Relaxed structures: Cmce Bi2TeO6(010) on Fm-3m Ar(100)

1 cell of Bi2TeO6(010) on 2 of Ar(100), with [001] along [001]; the film is strained by −3.5% and −3.7% in the plane and +3.2% along its normal. The learned potential PET-MAD placed the film on the substrate, for up to three pairs of terminations. DFT then relaxed up to 6 Å on each side of the interface, with the rest of the substrate held and the rest of the film rigid, and the same atoms of each slab alone.

The interface (14 Ar, 12 Bi, 36 O and 6 Te atoms), relaxed in r2SCAN+rVV10:
68
Lattice="3.6603 3.6603 0 -3.6603 3.6603 0 0 0 57.6" pbc="T T F"
Ar -0.056 3.652 6.708
Ar 3.604 3.652 6.708
Ar 1.801 1.823 9.448
Ar 1.801 5.484 9.448
Ar 0 0 12.176
Ar 0 3.66 12.176
Ar -1.83 1.83 14.764
Ar 1.83 1.83 14.764
Ar 0 0 17.352
Ar 0 3.66 17.352
Ar -1.832 1.833 20.057
Ar 1.823 1.823 20.064
Ar -0.021 7.294 22.736
Ar 0.041 3.702 22.873
O 0.967 1.38 25.607
O -1.631 2.44 25.607
Bi 0.094 3.005 26.547
Bi -3.262 3.312 26.538
O -0.722 1.384 27.937
O -1.65 4.135 27.937
O 1.927 2.873 29.185
O 0.536 5.14 29.152
Te -1.314 4.699 29.702
Te 2.365 4.729 29.704
O 0.515 0.607 30.212
O -0.846 2.891 30.186
O 1.984 4.525 31.539
O -1.049 5.03 31.534
Bi 0.542 2.891 32.638
Bi 0.519 6.523 32.631
O 2.363 2.885 33.879
O 0.515 4.72 33.894
O 0.515 1.057 34.032
O -1.311 2.894 34.001
Bi -1.334 4.701 35.272
Bi 2.343 4.745 35.273
O 0.266 2.544 36.38
O -2.773 3.088 36.381
O 2.356 3.324 37.775
O 0.011 4.711 37.869
Te 0.524 2.882 38.21
Te 0.522 6.543 38.213
O 1.043 1.059 38.525
O -1.322 2.425 38.63
O 0.781 3.2 40.043
O 0.154 6.355 40.048
Bi -1.288 4.721 41.147
Bi 2.35 4.693 41.14
O 2.345 2.889 42.403
O 0.533 4.716 42.388
O 0.519 1.063 42.51
O -1.315 2.887 42.541
Bi 0.496 2.871 43.781
Bi 0.513 6.575 43.782
O -0.943 1.258 44.89
O -1.564 4.374 44.889
O 1.865 2.877 46.229
O 0.52 5.184 46.209
Te -1.312 4.727 46.729
Te 2.332 4.703 46.729
O 0.501 0.605 47.286
O -0.87 2.895 47.264
O 1.754 4.391 48.502
O -0.986 5.296 48.502
Bi 0.921 2.794 49.885
Bi 0.612 6.147 49.875
O 2.653 3.352 50.831
O 0.06 4.418 50.834

The strained slab of Cmce Bi2TeO6(010) alone (12 Bi, 36 O and 6 Te atoms), relaxed in r2SCAN+rVV10:
54
Lattice="3.6603 3.6603 0 -3.6603 3.6603 0 0 0 38.4" pbc="T T F"
O 0.94 1.368 6.59
O -1.638 2.448 6.597
Bi 0.088 2.994 7.542
Bi -3.267 3.304 7.538
O -0.742 1.386 8.929
O -1.661 4.15 8.926
O 0.52 5.151 10.146
O 1.909 2.881 10.18
Te -1.33 4.707 10.694
Te 2.347 4.737 10.698
O 0.498 0.613 11.203
O -0.86 2.9 11.177
O 1.963 4.537 12.534
O -1.071 5.042 12.528
Bi 0.521 2.903 13.633
Bi 0.498 6.535 13.626
O 2.342 2.897 14.874
O 0.493 4.731 14.889
O 0.494 1.069 15.027
O -1.332 2.905 14.996
Bi -1.355 4.712 16.267
Bi 2.321 4.756 16.268
O 0.245 2.556 17.375
O -2.794 3.099 17.376
O 2.335 3.336 18.77
O -0.01 4.722 18.864
Te 0.503 2.894 19.205
Te 0.501 6.555 19.209
O 1.022 1.071 19.52
O -1.343 2.437 19.625
O 0.76 3.211 21.038
O 0.133 6.367 21.043
Bi -1.309 4.733 22.142
Bi 2.328 4.704 22.135
O 2.324 2.901 23.398
O 0.512 4.727 23.383
O 0.498 1.075 23.505
O -1.336 2.899 23.536
Bi 0.475 2.882 24.776
Bi 0.491 6.587 24.777
O -0.964 1.269 25.885
O -1.585 4.386 25.884
O 1.844 2.889 27.224
O 0.499 5.195 27.204
Te -1.333 4.739 27.724
Te 2.311 4.715 27.724
O 0.48 0.617 28.28
O -0.891 2.907 28.259
O 1.733 4.403 29.497
O -1.007 5.308 29.497
Bi 0.9 2.806 30.88
Bi 0.591 6.158 30.87
O 2.632 3.363 31.826
O 0.038 4.43 31.829
